Relaxed structures from a DFT study of La on Hf's site in a stack of orthorhombic Hf0.5Zr0.5O2 between W(001) electrodes

They can include metastable forms and reference structures, such as a clean host or a free molecule. Learned potentials proposed many of the starting structures, and made any amorphous part.

A periodic cell (Hf29LaO120W78Zr30), relaxed in r2SCAN:
258
Lattice="11.3919 0 0 0.3881 11.6729 0 0.2704 -0.4301 26.0584" pbc="T T T"
W 8.291 4.183 0.046
W 10.185 6.888 0.019
W 9.463 11.398 0.037
W 10.861 2.354 0.07
W 3.956 3.255 0.073
W 11.256 0.131 1.44
W 8.665 1.951 1.405
W 1.696 2.84 1.446
W 6.131 3.743 1.438
W 10.539 4.645 1.409
W 7.97 6.448 1.448
W 9.8 9.114 1.428
W 2.795 9.989 1.434
W 7.23 10.906 1.408
W 4.218 1.047 1.521
W 3.578 5.495 1.494
W 0.978 7.351 1.453
W 5.421 8.266 1.494
W 6.475 1.485 3.023
W 1.323 5.073 3.043
W 5.008 10.449 3.044
W 2.06 0.579 3.087
W 10.891 2.399 3.071
W 3.896 3.288 3.099
W 8.32 4.199 3.081
W 5.772 5.993 3.065
W 10.162 6.892 3.063
W 3.2 7.756 3.055
W 7.605 8.671 3.077
W 0.632 9.562 3.087
W 9.456 11.347 3.062
W 8.69 1.947 4.546
W 7.243 10.903 4.503
W 11.277 0.145 4.584
W 4.266 1.03 4.567
W 1.703 2.827 4.583
W 6.104 3.748 4.558
W 10.485 4.644 4.57
W 3.535 5.516 4.613
W 7.935 6.448 4.647
W 0.981 7.33 4.597
W 5.399 8.206 4.641
W 9.836 9.126 4.628
W 2.828 10.001 4.619
W 6.523 1.493 6.133
W 10.883 2.413 6.181
W 3.894 3.272 6.216
W 8.282 4.193 6.208
W 1.263 5.031 6.155
W 5.727 5.917 6.2
W 10.172 6.866 6.201
W 3.192 7.719 6.202
W 7.654 8.751 6.236
W 0.675 9.596 6.225
W 5.042 10.455 6.173
W 9.451 11.355 6.159
W 2.07 0.577 6.28
W 7.247 10.987 7.482
W 11.157 0.125 7.649
W 4.297 1.058 7.564
W 6.14 3.497 7.597
W 8.922 1.96 7.668
W 1.699 2.85 7.687
W 10.318 4.704 7.735
W 3.084 5.453 7.739
W 0.897 7.383 7.723
W 5.294 8.237 7.783
W 3.015 9.839 7.785
W 8.081 6.8 7.882
W 10.133 9.03 7.925
O 6.147 6.312 8.164
O 9.866 1.03 9.312
O 2.006 6.193 9.348
O 7.247 11.156 9.397
O 6.199 3.163 9.526
O 4.387 0.927 9.593
O 0.888 2.487 9.64
O 10.989 4.829 9.745
O 3.044 10.334 9.707
Hf 2.344 0.747 9.761
O 9.675 9.742 9.784
Hf 7.709 9.224 9.985
La 5.549 5.359 10.188
Hf 6.313 1.267 10.319
Hf 10.28 2.862 10.301
Hf 1.73 4.317 10.347
Hf 9.179 6.018 10.309
Hf 4.315 8.949 10.505
Hf 10.998 11.162 10.535
Hf 0.957 7.557 10.577
O 1.1 -0.032 11.394
O 7.905 2.222 11.449
O 3.482 4.632 11.395
O 6.105 9.306 11.384
O 11.792 9.316 11.422
O 2.61 2.131 11.453
O 10.559 6.973 11.454
O 9.395 4.327 11.559
O 4.862 7.111 11.618
O 2.654 8.197 11.619
O 7.508 5.956 11.735
O 7.474 11.444 11.704
O 10.407 1.382 11.806
O 0.461 3.58 11.939
O 1.394 5.965 11.909
O 8.349 8.44 11.863
O 5.198 1.349 12.094
O 3.948 10.502 12.105
O 5.791 4.037 12.273
O 9.982 10.725 12.311
Zr 0.959 1.692 12.711
Zr 4.111 2.963 12.712
Zr 2.072 10.012 12.727
Zr 8.516 0.706 12.812
Zr 7.697 3.971 12.775
Zr 3.311 6.325 12.786
Zr 6.609 7.616 12.754
Zr 10.131 8.746 12.789
Zr 5.793 11.045 12.83
Zr 11.023 5.232 12.905
O 1.067 -0.028 13.981
O 2.613 2.115 14.031
O 3.445 4.636 14.023
O 10.423 6.984 13.996
O 0.574 9.13 14.029
O 5.944 9.277 14.016
O 7.96 2.344 14.091
O 9.486 4.497 14.085
O 5.043 6.764 14.086
O 7.104 -0.184 14.177
O 11.555 2.674 14.489
O 2.578 7.325 14.46
O 7.753 7.597 14.506
O 4.65 0.255 14.643
O 9.782 0.637 14.605
O 7.073 4.98 14.609
O 0.819 5.275 14.592
O 9.517 9.569 14.644
O 3.203 9.903 14.6
O 5.225 2.915 14.678
Hf 2.746 0.232 15.33
Hf 9.696 2.599 15.347
Hf 1.896 3.657 15.331
Hf 5.17 4.911 15.329
Hf 8.747 6.036 15.345
Hf 0.692 7.314 15.323
Hf 4.296 8.351 15.333
Hf 7.599 9.628 15.344
Hf 11.207 10.715 15.275
Hf 6.32 1.381 15.392
O 10.325 6.764 16.496
O 0.941 -0.246 16.559
O 2.492 1.925 16.564
O 7.869 2.112 16.623
O 9.389 4.283 16.595
O 3.385 4.439 16.579
O 4.925 6.606 16.641
O 11.849 8.947 16.643
O 5.814 9.099 16.569
O 7.331 11.259 16.634
O 10.072 10.706 17.003
O 10.327 1.676 17.08
O 0.725 3.668 17.054
O 5.835 4.022 17.147
O 7.661 6.035 17.146
O 1.361 6.348 17.084
O 3.145 8.357 17.071
O 8.244 8.643 17.062
O 3.745 10.997 17.119
O 5.212 1.361 17.151
Zr 11.013 5.204 17.781
Zr 10.1 8.713 17.844
Zr 8.629 0.532 17.85
Zr 0.819 1.598 17.872
Zr 4.118 2.902 17.9
Zr 7.713 3.983 17.899
Zr 3.219 6.354 17.9
Zr 6.538 7.571 17.893
Zr 2.056 9.885 17.912
Zr 5.63 11.013 17.877
O 10.426 6.983 18.982
O 7.057 -0.145 19.129
O 1.174 -0.041 19.139
O 2.577 2.202 19.12
O 9.54 4.469 19.145
O 3.544 4.675 19.126
O 5.958 9.35 19.14
O 7.995 2.325 19.203
O 5.088 6.874 19.279
O 0.571 9.171 19.363
O 9.813 0.614 19.516
O 9.462 9.805 19.451
O 4.666 0.324 19.644
O 11.525 2.62 19.583
O 0.858 5.268 19.554
O 7.848 7.683 19.593
O 3.352 9.844 19.623
O 5.278 2.914 19.716
O 7.076 4.971 19.694
O 2.652 7.316 19.672
Hf 8.845 6.094 20.333
Hf 0.678 7.228 20.251
Hf 7.617 9.688 20.274
Hf 6.444 1.353 20.448
Hf 9.665 2.571 20.426
Hf 1.799 3.651 20.368
Hf 5.15 5.011 20.39
Hf 2.831 0.063 20.463
Hf 4.356 8.371 20.63
Hf 11.131 10.762 20.576
O 10.417 6.705 21.446
O 7.572 11.196 21.627
O 2.538 1.827 21.655
O 9.466 4.324 21.737
O 3.286 4.441 21.665
O 6.19 8.934 21.732
O 1.474 11.207 21.701
O 7.945 2.208 21.788
O 10.302 1.027 21.877
O 4.862 6.522 21.9
O 10.418 9.552 21.922
O 0.563 3.422 22.034
O 5.79 3.898 22.04
O 7.687 6.266 22.036
O 1.322 6.443 22.007
O 5.261 1.186 22.132
O 4.107 10.778 22.106
O 3.113 8.279 22.276
Zr 4.162 2.784 22.564
Zr 7.61 4.304 22.729
Zr 0.785 1.345 22.759
Zr 11.182 5.307 22.781
Zr 3.06 6.289 23.048
Zr 6.028 10.951 22.991
Zr 6.412 7.412 23.348
Zr 8.879 1.21 23.502
Zr 2.854 9.868 23.624
Zr 10.199 8.912 23.911
O 6.951 0.643 24.033
O 1.512 5.035 23.995
O 8.049 8.461 23.973
O 0.928 9.198 24.013
O 1.933 0.282 24.1
O 6.586 5.421 24.135
O 10.351 6.621 24.102
O 5.19 9.353 24.11
O 9.765 10.985 24.088
O 10.847 1.88 24.203
O 8.506 3.244 24.202
O 3.788 3.34 24.341
W 6.442 0.785 25.907
W 1.761 4.984 25.901
W 5.16 10.169 25.927
W 2.414 0.078 26.029
W 5.983 5.793 25.958
W 3.621 7.096 25.977
W 7.835 8.229 26.025
W 0.921 9.151 26.031
